Relaxed point defects in Te3ScAl2As (P3m1)

Each is one defect in a periodic cell, named by the atoms that it adds and removes. Nearby atoms may have rearranged, and its site needn't be the most stable one. Unless it was free, the lattice is the bulk crystal's, which may come from another functional.

Sc in place of one Te atom (Al14As7Sc8Te20, charge +2, atomic moments summing to 0.8 μB), loosely relaxed in r2SCAN+rVV10:
49
Lattice="-8.2251 -7.1231 0 -10.2813 3.5616 0 0 0 -13.6476" pbc="T T T"
Te -6.202 -3.663 -13.588
Te -14.416 -3.59 -13.59
Te -10.275 -3.604 -13.599
Te -12.254 0.044 -13.595
Te -8.203 0.009 -13.588
Te -4.073 -0.025 -13.599
Sc -6.171 -1.282 -11.994
Sc -14.346 -1.191 -12.022
Sc -10.241 -1.155 -11.962
Sc -8.2 -4.804 -11.877
Sc -12.365 -4.742 -11.94
Sc -2.023 -1.221 -11.894
Sc -8.142 2.316 -11.923
Te -16.387 -2.408 -10.257
Te -10.3 -5.96 -10.23
Te -12.311 -2.374 -10.243
Te -8.203 -2.402 -10.232
Te -4.111 -2.402 -10.24
Te -6.145 1.121 -10.231
Te -10.238 1.183 -10.225
Al -10.272 -5.946 -7.655
Al -16.417 -2.391 -7.68
Al -12.315 -2.386 -7.657
Al -4.096 -2.399 -7.654
Al -8.188 -2.387 -7.648
Al -10.253 1.16 -7.643
Al -6.14 1.17 -7.641
As -18.479 -3.568 -6.953
As -14.368 -3.569 -6.889
As -10.25 -3.562 -6.905
As -6.144 -3.581 -6.868
As -12.314 -0.005 -6.871
As -8.192 -0.007 -6.876
As -4.088 -0.019 -6.889
Al -10.215 3.529 -4.557
Al -14.384 -3.552 -4.461
Al -10.293 -3.553 -4.49
Al -8.192 -0.011 -4.452
Al -4.126 0.009 -4.474
Al -6.083 -3.549 -4.437
Al -12.29 -0.071 -4.444
Te -8.221 -4.786 -3.323
Te -12.319 -4.745 -3.266
Te -2.004 -1.159 -3.326
Te -8.206 2.384 -3.254
Te -14.345 -1.194 -3.212
Te -10.229 -1.203 -3.234
Te -6.139 -1.183 -3.223
Sc -9.679 -6.292 -0.737

Sc in place of one Te atom (Al14As7Sc8Te20, charge -2, atomic moments summing to 0.6 μB), relaxed in r2SCAN+rVV10:
49
Lattice="-8.2251 -7.1231 0 -10.2813 3.5616 0 0 0 -13.6476" pbc="T T T"
Te -14.376 -3.581 -13.612
Te -12.351 -0.019 -13.577
Te -8.235 0.005 -13.621
Te -4.128 -0.037 -13.611
Sc -12.321 -4.796 -12.042
Sc -8.223 -4.753 -11.98
Sc -14.376 -1.244 -12
Sc -10.257 -1.167 -12.01
Sc -6.211 -1.196 -12.031
Sc -2.101 -1.202 -12.002
Sc -8.204 2.382 -12.027
Te -10.281 -5.948 -10.274
Te -16.459 -2.39 -10.266
Te -12.289 -2.427 -10.276
Te -8.234 -2.391 -10.261
Te -4.166 -2.424 -10.274
Te -10.285 1.217 -10.275
Te -6.164 1.172 -10.308
Al -10.228 -5.903 -7.654
Al -6.161 1.192 -7.7
Al -12.255 -2.416 -7.637
Al -8.22 -2.42 -7.639
Al -4.184 -2.413 -7.637
Al -16.483 -2.339 -7.65
Al -10.274 1.27 -7.643
As -14.381 -3.543 -6.96
As -12.328 0.01 -6.991
As -8.224 0.016 -6.957
As -4.095 0.009 -6.974
As -8.215 -7.052 -6.772
As -10.219 -3.581 -6.754
As -6.212 -3.58 -6.751
Al -12.333 -0.001 -4.552
Al -14.386 -3.571 -4.508
Al -8.218 0.029 -4.507
Al -4.126 0.006 -4.525
Al -8.235 -6.547 -4.231
Al -6.654 -3.866 -4.194
Al -9.785 -3.83 -4.19
Te -12.315 -4.737 -3.404
Te -14.381 -1.176 -3.423
Te -10.274 -1.162 -3.415
Te -6.168 -1.187 -3.422
Te -2.06 -1.181 -3.439
Te -8.256 2.418 -3.409
Sc -8.238 -4.777 -1.908
Te -8.233 -7.116 -0.057
Te -10.249 -3.568 -0.077
Te -6.192 -3.594 -0.072

Sc in place of one As atom (Al14As6Sc8Te21, charge -2), relaxed in r2SCAN+rVV10:
49
Lattice="-8.2251 -7.1231 0 -10.2813 3.5616 0 0 0 -13.6476" pbc="T T T"
Te -12.368 0.015 -13.55
Te -14.454 -3.598 -13.549
Te -10.293 -3.589 -13.536
Te -6.22 -3.597 -13.537
Te -4.126 -0.069 -13.54
Te -8.243 -0.002 -13.494
Te -10.297 3.535 -13.515
Sc -12.374 -4.8 -12.003
Sc -14.395 -1.186 -12.001
Sc -10.315 -1.219 -11.971
Sc -8.244 -4.804 -11.928
Sc -6.174 -1.214 -11.937
Sc -2.033 -1.178 -11.876
Sc -8.266 2.37 -11.915
Te -12.378 -2.407 -10.249
Te -8.249 -2.427 -10.2
Te -4.121 -2.396 -10.19
Te -6.202 1.168 -10.197
Te -10.401 -5.924 -10.133
Te -16.386 -2.354 -10.093
Te -10.315 1.072 -10.108
Sc -0.02 0.001 -8.695
Al -12.351 -2.33 -7.666
Al -8.161 -2.478 -7.612
Al -4.047 -2.283 -7.6
Al -6.213 1.198 -7.608
Al -10.181 1.128 -7.35
Al -10.256 -5.814 -7.347
Al -16.417 -2.362 -7.301
As -14.304 -3.558 -6.853
As -12.351 -0.021 -6.854
As -6.049 -3.49 -6.831
As -10.321 -3.412 -6.838
As -8.148 -0.144 -6.834
As -4.161 0.088 -6.839
Al -18.496 -3.561 -5.889
Al -14.369 -3.606 -4.433
Al -10.245 -3.482 -4.415
Al -6.179 -3.515 -4.411
Al -8.161 0.013 -4.415
Al -4.098 -0.027 -4.417
Al -12.383 0.052 -4.429
Te -8.229 -4.886 -3.582
Te -8.401 2.481 -3.638
Te -1.893 -1.072 -3.544
Te -14.401 -1.205 -3.253
Te -12.294 -4.736 -3.243
Te -6.144 -1.168 -3.159
Te -10.286 -1.104 -3.246

Sc in place of one As atom (Al14As6Sc8Te21, charge -1, atomic moments summing to 0.5 μB), relaxed in r2SCAN+rVV10:
49
Lattice="-8.2251 -7.1231 0 -10.2813 3.5616 0 0 0 -13.6476" pbc="T T T"
Te -14.458 -3.567 -13.541
Te -10.299 -3.618 -13.54
Te -6.207 -3.599 -13.516
Te -12.328 0.015 -13.542
Te -8.248 -0.006 -13.495
Te -4.122 -0.043 -13.523
Te -10.291 3.542 -13.49
Sc -12.401 -4.777 -11.989
Sc -10.295 -1.254 -11.969
Sc -14.365 -1.161 -11.991
Sc -8.243 -4.776 -11.928
Sc -6.177 -1.213 -11.928
Sc -2.051 -1.184 -11.888
Sc -8.244 2.359 -11.919
Te -12.367 -2.401 -10.243
Te -8.241 -2.418 -10.187
Te -4.118 -2.39 -10.186
Te -6.193 1.165 -10.188
Te -10.389 -5.912 -10.087
Te -16.38 -2.345 -10.063
Te -10.3 1.075 -10.075
Sc -0.013 0.001 -8.749
Al -12.341 -2.348 -7.67
Al -8.169 -2.466 -7.603
Al -4.046 -2.287 -7.601
Al -6.232 1.204 -7.604
Al -10.292 -5.857 -7.318
Al -16.406 -2.352 -7.297
Al -10.226 1.127 -7.32
As -14.297 -3.555 -6.85
As -6.05 -3.478 -6.831
As -10.318 -3.438 -6.844
As -8.169 -0.13 -6.835
As -12.364 -0.042 -6.848
As -4.194 0.077 -6.835
Al -10.276 3.559 -5.932
Al -14.351 -3.574 -4.431
Al -10.276 -3.491 -4.424
Al -6.163 -3.507 -4.413
Al -12.363 0.002 -4.429
Al -8.165 -0.002 -4.42
Al -4.131 -0.012 -4.418
Te -8.23 -4.922 -3.689
Te -1.862 -1.061 -3.685
Te -8.409 2.498 -3.714
Te -12.314 -4.735 -3.213
Te -14.397 -1.181 -3.217
Te -10.261 -1.132 -3.215
Te -6.15 -1.168 -3.134

Al in place of one Te atom (Al15As7Sc7Te20, charge +1), relaxed in r2SCAN+rVV10:
49
Lattice="-8.2251 -7.1231 0 -10.2813 3.5616 0 0 0 -13.6476" pbc="T T T"
Te -14.309 -3.559 -13.594
Te -6.102 -3.554 -13.61
Te -10.325 -3.505 -13.603
Te -8.233 -0.091 -13.614
Te -12.329 -0.031 -13.518
Te -4.13 0.015 -13.514
Sc -8.223 -4.726 -12.226
Sc -8.181 2.325 -12.227
Sc -14.381 -1.209 -12.025
Sc -2.096 -1.208 -11.968
Sc -12.284 -4.738 -11.948
Sc -10.239 -1.18 -11.93
Sc -6.157 -1.204 -11.947
Te -9.99 -5.98 -10.174
Te -8.206 -2.48 -10.245
Te -4.151 -2.461 -10.209
Te -12.37 -2.349 -10.197
Te -6.174 1.276 -10.247
Te -10.162 1.412 -10.179
Al -17.247 -2.885 -10.129
Al -16.584 -2.454 -7.681
Al -6.193 1.206 -7.65
Al -10.265 -5.964 -7.558
Al -12.383 -2.394 -7.612
Al -8.242 -2.397 -7.645
Al -4.158 -2.406 -7.624
Al -10.304 1.219 -7.561
As -14.452 -3.551 -6.879
As -10.306 -3.561 -6.87
As -6.207 -3.601 -6.888
As -12.361 0 -6.881
As -8.24 -0.003 -6.899
As -4.139 -0.006 -6.912
As -0.064 -0.025 -6.66
Al -14.423 -3.566 -4.46
Al -6.193 -3.581 -4.468
Al -12.364 0.01 -4.452
Al -8.244 0.001 -4.468
Al -4.129 -0.006 -4.477
Al -10.296 -3.563 -4.442
Al -0.068 -0.029 -4.263
Te -12.355 -4.755 -3.275
Te -14.41 -1.188 -3.27
Te -10.302 -1.169 -3.272
Te -6.187 -1.184 -3.291
Te -8.24 -4.71 -3.211
Te -2.154 -1.218 -3.167
Te -8.215 2.356 -3.22
Te -10.362 3.487 -0.003

Al in place of one Te atom (Al15As7Sc7Te20, charge +3), loosely relaxed in r2SCAN+rVV10:
49
Lattice="-8.2251 -7.1231 0 -10.2813 3.5616 0 0 0 -13.6476" pbc="T T T"
Te -14.364 -3.534 -13.553
Te -4.029 0.029 -13.563
Te -12.239 0.12 -13.619
Te -6.103 -3.599 -13.546
Te -18.275 -3.45 -13.034
Sc -8.359 -4.357 -12.116
Sc -14.204 -1.108 -12.091
Sc -7.926 2.043 -12.071
Sc -12.309 -4.697 -12.013
Sc -6.055 -1.232 -11.973
Sc -10.259 -1.14 -12.012
Sc -2.13 -1.191 -11.9
Al -17.865 -3.194 -10.22
Te -4.096 -2.47 -10.195
Te -12.322 -2.328 -10.239
Te -8.211 -2.278 -10.212
Te -5.987 1.166 -10.195
Te -10.142 -5.879 -10.128
Te -10.175 1.271 -10.129
Al -16.578 -2.455 -7.911
Al -12.391 -2.398 -7.636
Al -8.271 -2.401 -7.606
Al -4.158 -2.416 -7.6
Al -6.203 1.166 -7.597
Al -10.336 -5.952 -7.492
Al -10.319 1.137 -7.493
As -14.497 -3.552 -6.996
As -6.225 -3.649 -6.986
As -12.388 -0.034 -6.851
As -4.165 -0.035 -6.857
As -10.335 -3.555 -6.849
As -8.238 -0.028 -6.838
As -0.044 -0.025 -6.835
Al -6.206 -3.631 -4.535
Al -14.472 -3.549 -4.545
Al -10.324 -3.56 -4.42
Al -12.371 -0.004 -4.423
Al -8.224 -0.015 -4.411
Al -4.141 -0.022 -4.429
Al -0.011 -0.008 -4.409
Te -12.425 -4.737 -3.319
Te -8.249 -4.745 -3.257
Te -6.176 -1.262 -3.292
Te -14.439 -1.207 -3.293
Te -10.302 -1.172 -3.259
Te -2.071 -1.177 -3.243
Te -8.231 2.381 -3.246
Te -10.371 -3.444 -0.052
Te -8.14 -0.129 -0.022

Al in place of one Te atom (Al15As7Sc7Te20, charge -3), loosely relaxed in r2SCAN+rVV10:
49
Lattice="-8.2251 -7.1231 0 -10.2813 3.5616 0 0 0 -13.6476" pbc="T T T"
Te -14.398 -3.583 -13.603
Te -10.269 -3.591 -13.606
Te -6.206 -3.612 -13.609
Te -12.344 -0.02 -13.59
Te -8.238 -0.007 -13.598
Te -4.132 -0.033 -13.602
Te -0.027 0.009 -13.601
Sc -12.347 -4.781 -12.017
Sc -14.382 -1.223 -12.002
Sc -10.276 -1.196 -12.008
Sc -6.186 -1.207 -12.018
Sc -2.088 -1.217 -11.993
Sc -8.226 2.366 -12.01
Sc -8.24 -4.773 -11.937
Te -10.303 -5.964 -10.253
Te -16.447 -2.398 -10.255
Te -12.327 -2.416 -10.26
Te -8.237 -2.388 -10.252
Te -4.149 -2.41 -10.259
Te -10.294 1.181 -10.26
Te -6.179 1.164 -10.271
Al -6.161 1.193 -7.668
Al -10.23 -5.906 -7.644
Al -12.281 -2.399 -7.638
Al -8.222 -2.418 -7.638
Al -4.158 -2.393 -7.635
Al -16.482 -2.346 -7.645
Al -10.27 1.245 -7.643
As -12.331 0.013 -6.951
As -14.388 -3.541 -6.929
As -8.219 0.009 -6.931
As -4.092 0.017 -6.931
As -8.212 -7.086 -6.823
As -10.247 -3.565 -6.805
As -6.185 -3.563 -6.812
Al -14.37 -3.562 -4.47
Al -12.325 0.01 -4.501
Al -8.218 0.043 -4.474
Al -4.115 0.008 -4.471
Al -8.217 -6.403 -4.327
Al -9.66 -3.913 -4.3
Al -6.758 -3.919 -4.314
Te -12.255 -4.704 -3.417
Te -10.259 -1.214 -3.439
Te -6.174 -1.224 -3.439
Te -14.424 -1.145 -3.44
Te -1.993 -1.137 -3.446
Te -8.279 2.454 -3.427
Al -8.197 -4.739 -2.275

Al in place of one Te atom (Al15As7Sc7Te20, charge +2, atomic moments summing to 0.4 μB), loosely relaxed in r2SCAN+rVV10:
49
Lattice="-8.2251 -7.1231 0 -10.2813 3.5616 0 0 0 -13.6476" pbc="T T T"
Te -6.084 -3.577 -13.576
Te -14.323 -3.536 -13.57
Te -8.173 -0.112 -13.641
Te -12.268 0.041 -13.567
Te -4.075 0.027 -13.541
Te -18.432 -3.549 -13.403
Sc -8.285 -4.547 -12.18
Sc -8.051 2.19 -12.154
Sc -14.27 -1.147 -12.054
Sc -12.289 -4.713 -11.978
Sc -10.229 -1.156 -11.962
Sc -6.096 -1.216 -11.958
Sc -2.095 -1.19 -11.947
Te -10.044 -5.936 -10.16
Al -17.552 -3.028 -10.177
Te -4.109 -2.457 -10.206
Te -8.199 -2.393 -10.231
Te -12.33 -2.334 -10.217
Te -6.082 1.23 -10.226
Te -10.161 1.367 -10.162
Al -16.582 -2.45 -7.761
Al -12.392 -2.397 -7.623
Al -8.267 -2.4 -7.627
Al -4.163 -2.411 -7.615
Al -6.204 1.179 -7.626
Al -10.305 -5.961 -7.532
Al -10.318 1.179 -7.534
As -14.477 -3.557 -6.933
As -10.328 -3.563 -6.861
As -6.223 -3.619 -6.93
As -12.381 -0.017 -6.867
As -8.248 -0.017 -6.873
As -4.156 -0.022 -6.884
As -0.061 -0.028 -6.74
Al -14.46 -3.565 -4.497
Al -6.214 -3.609 -4.494
Al -10.319 -3.569 -4.43
Al -12.375 0 -4.436
Al -8.245 -0.013 -4.443
Al -4.142 -0.018 -4.449
Al -0.052 -0.023 -4.328
Te -12.398 -4.749 -3.292
Te -14.435 -1.201 -3.281
Te -10.31 -1.176 -3.264
Te -6.191 -1.225 -3.289
Te -8.257 -4.732 -3.222
Te -2.122 -1.203 -3.192
Te -8.236 2.359 -3.226
Te -10.346 -3.46 0.001

As in place of one Te atom (Al28As15Sc14Te41, charge -1), relaxed in r2SCAN+rVV10:
98
Lattice="0 -14.2462 0 -14.3938 3.5616 0 -6.1688 -3.5616 -13.6476" pbc="T T T"
Te -16.451 -14.243 -13.569
Te -12.333 -14.247 -13.568
Te -8.228 -14.245 -13.571
Te -18.506 -10.678 -13.571
Te -14.39 -10.68 -13.568
Te -10.279 -10.679 -13.573
Te -6.166 -10.681 -13.564
Te -16.449 -7.117 -13.567
Te -12.339 -7.116 -13.578
Te -8.225 -7.112 -13.566
Te -18.503 -3.554 -13.568
Te -14.389 -3.559 -13.577
Te -10.281 -3.559 -13.576
Te -6.17 -3.56 -13.571
Sc -10.278 -15.44 -11.992
Sc -6.171 -15.432 -11.99
Sc -16.452 -11.868 -11.992
Sc -12.333 -11.875 -11.993
Sc -8.226 -11.873 -11.991
Sc -18.505 -8.308 -11.986
Sc -14.391 -8.305 -11.995
Sc -10.288 -8.304 -12
Sc -6.17 -8.301 -11.99
Sc -16.444 -4.741 -11.997
Sc -12.336 -4.746 -12.005
Sc -8.23 -4.737 -11.991
Sc -18.511 -1.18 -11.988
Sc -14.394 -1.191 -11.998
Te -18.508 -13.051 -10.239
Te -14.395 -13.057 -10.241
Te -10.281 -13.06 -10.238
Te -6.171 -13.054 -10.238
Te -16.45 -9.492 -10.236
Te -12.339 -9.495 -10.236
Te -8.229 -9.49 -10.238
Te -18.504 -5.925 -10.237
Te -14.392 -5.93 -10.238
Te -10.286 -5.931 -10.242
Te -6.174 -5.926 -10.236
Te -16.45 -2.369 -10.239
Te -12.341 -2.373 -10.243
Te -8.226 -2.368 -10.236
Al -14.394 -13.051 -7.673
Al -10.26 -13.06 -7.666
Al -6.167 -13.073 -7.666
Al -16.467 -9.498 -7.664
Al -12.334 -9.491 -7.67
Al -8.216 -9.49 -7.67
Al -4.115 -9.489 -7.669
Al -14.395 -5.926 -7.671
Al -10.274 -5.919 -7.675
Al -6.165 -5.907 -7.664
Al -16.451 -2.357 -7.671
Al -12.328 -2.364 -7.675
Al -8.201 -2.353 -7.665
Al -4.131 -2.353 -7.667
As -8.219 -14.238 -6.865
As -4.112 -14.238 -6.866
As -14.395 -10.673 -6.897
As -10.275 -10.678 -6.897
As -6.165 -10.684 -6.892
As -16.449 -7.116 -6.894
As -12.332 -7.11 -6.897
As -8.218 -7.111 -6.897
As -4.111 -7.111 -6.895
As -6.165 -3.551 -6.866
As -14.389 -3.548 -6.896
As -10.27 -3.546 -6.892
As -16.453 0.018 -6.894
As -12.331 0.012 -6.898
Al -14.412 -10.691 -4.475
Al -10.251 -10.691 -4.474
Al -6.165 -10.687 -4.466
Al -2.08 -10.688 -4.471
Al -12.331 -7.121 -4.475
Al -8.208 -7.081 -4.474
Al -4.113 -7.078 -4.472
Al -14.391 -3.555 -4.473
Al -10.254 -3.539 -4.466
Al -2.059 -3.541 -4.468
Al -12.302 -0.001 -4.474
Al -4.299 -14.345 -4.43
Al -6.16 -3.328 -4.429
Al -8.023 -0.1 -4.429
Te -12.329 -11.865 -3.286
Te -8.209 -11.899 -3.294
Te -4.119 -11.898 -3.293
Te -14.397 -8.307 -3.285
Te -10.263 -8.3 -3.284
Te -6.16 -8.295 -3.285
Te -2.061 -8.298 -3.279
Te -12.326 -4.743 -3.285
Te -8.19 -4.712 -3.293
Te -4.126 -4.707 -3.294
Te -14.381 -1.179 -3.286
Te -10.236 -1.165 -3.295
As -6.159 -1.177 -3.309
Te -2.086 -1.168 -3.296
